Relaxed structures: KBrF6

Films of KBrF6 with (11-20) faces were cut to different thicknesses. Each has the bulk's composition, and bare surfaces. The in-plane lattice was held at the bulk's, and all atoms relaxed.

KBrF6 (R-3m), relaxed in HSE06:
{"group": "R-3m", "cell": {"a": 7.728, "c": 7.496}, "sites": [["Br", "3b", 0, 0, 0.5], ["F", "18h", 0.1097, 0.5548, 0.3139], ["K", "3a", 0, 0, 0]]}

KBrF6 (R-3m), relaxed in PBEsol:
{"group": "R-3m", "cell": {"a": 7.692, "c": 7.354}, "sites": [["Br", "3b", 0, 0, 0.5], ["F", "18h", 0.1065, 0.5533, 0.3191], ["K", "3a", 0, 0, 0]]}

KBrF6 (R-3m), relaxed in r2SCAN:
{"group": "R-3m", "cell": {"a": 7.583, "c": 7.282}, "sites": [["Br", "3b", 0, 0, 0.5], ["F", "18h", 0.1036, 0.5518, 0.3205], ["K", "3a", 0, 0, 0]]}

KBrF6 (R-3m), relaxed in r2SCAN+rVV10:
{"group": "R-3m", "cell": {"a": 7.482, "c": 7.178}, "sites": [["Br", "3b", 0, 0, 0.5], ["F", "18h", 0.1008, 0.5504, 0.3228], ["K", "3a", 0, 0, 0]]}

The (11-20) surface of KBrF6 (R-3m), 3.8 Å film, relaxed in HSE06:
8
Lattice="5.1157 0.0321 0 -1.4907 6.535 0 0 0 15.6169" pbc="T T F"
F 3.495 0.966 6.516
F 0.13 5.601 6.516
Br 2.558 0.016 7.808
F 1.292 1.394 7.808
K -0.745 3.267 7.808
F 2.333 5.173 7.808
F 3.495 0.966 9.101
F 0.13 5.601 9.101

The (11-20) surface of KBrF6 (R-3m), 3.8 Å film, relaxed in PBEsol:
8
Lattice="5.0724 -0.0001 0 -1.5186 6.4381 0 0 0 15.6169" pbc="T T F"
F 3.568 0.867 6.502
F -0.015 5.571 6.502
Br 2.536 0 7.808
F 1.399 1.519 7.808
K -0.759 3.219 7.808
F 2.155 4.919 7.808
F 3.568 0.867 9.115
F -0.015 5.571 9.115

The (11-20) surface of KBrF6 (R-3m), 3.8 Å film, relaxed in r2SCAN:
8
Lattice="5.0059 0.0093 0 -1.4868 6.3658 0 0 0 15.6169" pbc="T T F"
F 3.601 0.785 6.508
F -0.082 5.59 6.508
Br 2.503 0.005 7.808
F 1.494 1.616 7.808
K -0.743 3.183 7.808
F 2.025 4.759 7.808
F 3.601 0.785 9.109
F -0.082 5.59 9.109

The (11-20) surface of KBrF6 (R-3m), 3.8 Å film, relaxed in r2SCAN+rVV10:
8
Lattice="4.9385 0.0068 0 -1.4698 6.277 0 0 0 15.6169" pbc="T T F"
F 3.589 0.749 6.508
F -0.12 5.535 6.508
Br 2.469 0.003 7.808
F 1.514 1.646 7.808
K -0.735 3.139 7.808
F 1.955 4.638 7.808
F 3.589 0.749 9.109
F -0.12 5.535 9.109

The (11-20) surface of KBrF6 (R-3m), 7.7 Å film, relaxed in HSE06:
16
Lattice="5.1157 0.0321 0 -1.4907 6.535 0 0 0 19.4627" pbc="T T F"
F 3.631 0.649 6.337
F -0.006 5.918 6.337
F 1.652 1.635 7.538
F 1.973 4.932 7.538
Br 2.558 0.016 7.607
K -0.745 3.267 8.297
F 3.771 0.778 8.929
F -0.146 5.789 8.929
F 0.6 2.521 10.534
F 3.025 4.046 10.534
K 0 0 11.165
F 2.719 1.664 11.925
Br 1.813 3.284 11.855
F 0.906 4.903 11.925
F 0.739 2.651 13.126
F 2.886 3.916 13.126

The (11-20) surface of KBrF6 (R-3m), 7.7 Å film, relaxed in PBEsol:
16
Lattice="5.0724 -0.0001 0 -1.5186 6.4381 0 0 0 19.4627" pbc="T T F"
F 3.66 0.665 6.384
F -0.107 5.773 6.384
F 1.645 1.663 7.645
F 1.909 4.775 7.645
Br 2.536 0 7.666
K -0.759 3.219 8.181
F 3.726 0.71 9.012
F -0.172 5.728 9.012
F 0.587 2.509 10.45
F 2.967 3.929 10.45
K 0 0 11.282
F 2.668 1.556 11.817
Br 1.777 3.219 11.796
F 0.886 4.882 11.817
F 0.653 2.554 13.079
F 2.901 3.884 13.079

The (11-20) surface of KBrF6 (R-3m), 7.7 Å film, relaxed in r2SCAN:
16
Lattice="5.0059 0.0093 0 -1.4868 6.3658 0 0 0 19.4627" pbc="T T F"
F 3.628 0.655 6.435
F -0.109 5.72 6.435
Br 2.503 0.005 7.718
F 1.628 1.675 7.675
F 1.892 4.7 7.675
K -0.743 3.183 8.124
F 3.701 0.712 9.055
F -0.182 5.663 9.055
F 0.561 2.48 10.407
F 2.958 3.895 10.407
K 0 0 11.338
Br 1.76 3.188 11.745
F 2.635 1.518 11.787
F 0.884 4.857 11.787
F 0.634 2.538 13.027
F 2.885 3.837 13.027

The (11-20) surface of KBrF6 (R-3m), 7.7 Å film, relaxed in r2SCAN+rVV10:
16
Lattice="4.9385 0.0068 0 -1.4698 6.277 0 0 0 19.4627" pbc="T T F"
F 3.603 0.656 6.474
F -0.134 5.628 6.474
F 1.604 1.679 7.712
F 1.865 4.605 7.712
Br 2.469 0.003 7.755
K -0.735 3.139 8.086
F 3.661 0.698 9.092
F -0.192 5.586 9.092
F 0.543 2.447 10.371
F 2.926 3.837 10.371
K 0 0 11.377
Br 1.734 3.142 11.708
F 2.599 1.467 11.75
F 0.869 4.817 11.75
F 0.601 2.49 12.988
F 2.868 3.794 12.988

The (11-20) surface of KBrF6 (R-3m), 11.5 Å film, relaxed in HSE06:
24
Lattice="5.1157 0.0321 0 -1.4907 6.535 0 0 0 23.3085" pbc="T T F"
F 3.639 0.666 6.4
F -0.014 5.901 6.4
F 1.652 1.645 7.611
F 1.973 4.922 7.611
Br 2.558 0.016 7.683
K -0.745 3.267 8.044
F 3.761 0.768 8.981
F -0.136 5.799 8.981
F 0.652 2.625 10.358
F 2.974 3.942 10.358
K 0 0 11.654
F 2.662 1.635 11.654
Br 1.813 3.284 11.654
F 0.963 4.933 11.654
F 0.652 2.625 12.95
F 2.974 3.942 12.95
F 3.761 0.768 14.327
F -0.136 5.799 14.327
K -0.745 3.267 15.264
Br 2.558 0.016 15.625
F 1.652 1.645 15.697
F 1.973 4.922 15.697
F 3.639 0.666 16.908
F -0.014 5.901 16.908

The (11-20) surface of KBrF6 (R-3m), 11.5 Å film, relaxed in PBEsol:
24
Lattice="5.0724 -0.0001 0 -1.5186 6.4381 0 0 0 23.3085" pbc="T T F"
F 3.662 0.684 6.404
F -0.108 5.754 6.404
Br 2.536 0 7.694
F 1.638 1.664 7.665
F 1.916 4.774 7.665
K -0.759 3.219 7.995
F 3.718 0.709 9.024
F -0.164 5.729 9.024
F 0.595 2.561 10.346
F 2.959 3.877 10.346
K 0 0 11.654
F 2.614 1.54 11.654
Br 1.777 3.219 11.654
F 0.939 4.898 11.654
F 0.595 2.561 12.962
F 2.959 3.877 12.962
F 3.718 0.709 14.285
F -0.164 5.729 14.285
K -0.759 3.219 15.313
Br 2.536 0 15.615
F 1.638 1.664 15.644
F 1.916 4.774 15.644
F 3.662 0.684 16.905
F -0.108 5.754 16.905

The (11-20) surface of KBrF6 (R-3m), 11.5 Å film, relaxed in r2SCAN:
24
Lattice="5.0059 0.0093 0 -1.4868 6.3658 0 0 0 23.3085" pbc="T T F"
F 3.636 0.656 6.505
F -0.117 5.719 6.505
F 1.641 1.687 7.747
F 1.878 4.688 7.747
Br 2.503 0.005 7.795
K -0.743 3.183 8.022
F 3.707 0.698 9.116
F -0.188 5.677 9.116
F 0.572 2.543 10.348
F 2.947 3.832 10.348
K 0 0 11.654
F 2.575 1.499 11.654
Br 1.76 3.188 11.654
F 0.944 4.876 11.654
F 0.572 2.543 12.961
F 2.947 3.832 12.961
F 3.707 0.698 14.192
F -0.188 5.677 14.192
K -0.743 3.183 15.286
Br 2.503 0.005 15.513
F 1.641 1.687 15.561
F 1.878 4.688 15.561
F 3.636 0.656 16.804
F -0.117 5.719 16.804

The (11-20) surface of KBrF6 (R-3m), 11.5 Å film, relaxed in r2SCAN+rVV10:
24
Lattice="4.9385 0.0068 0 -1.4698 6.277 0 0 0 23.3085" pbc="T T F"
F 3.61 0.652 6.559
F -0.141 5.632 6.559
Br 2.469 0.003 7.848
F 1.621 1.691 7.8
F 1.848 4.593 7.8
K -0.735 3.139 8.033
F 3.671 0.683 9.169
F -0.202 5.601 9.169
F 0.547 2.501 10.349
F 2.922 3.783 10.349
K 0 0 11.654
F 2.541 1.45 11.654
Br 1.734 3.142 11.654
F 0.928 4.833 11.654
F 0.547 2.501 12.96
F 2.922 3.783 12.96
F 3.671 0.683 14.14
F -0.202 5.601 14.14
K -0.735 3.139 15.275
Br 2.469 0.003 15.461
F 1.621 1.691 15.509
F 1.848 4.593 15.509
F 3.61 0.652 16.75
F -0.141 5.632 16.75
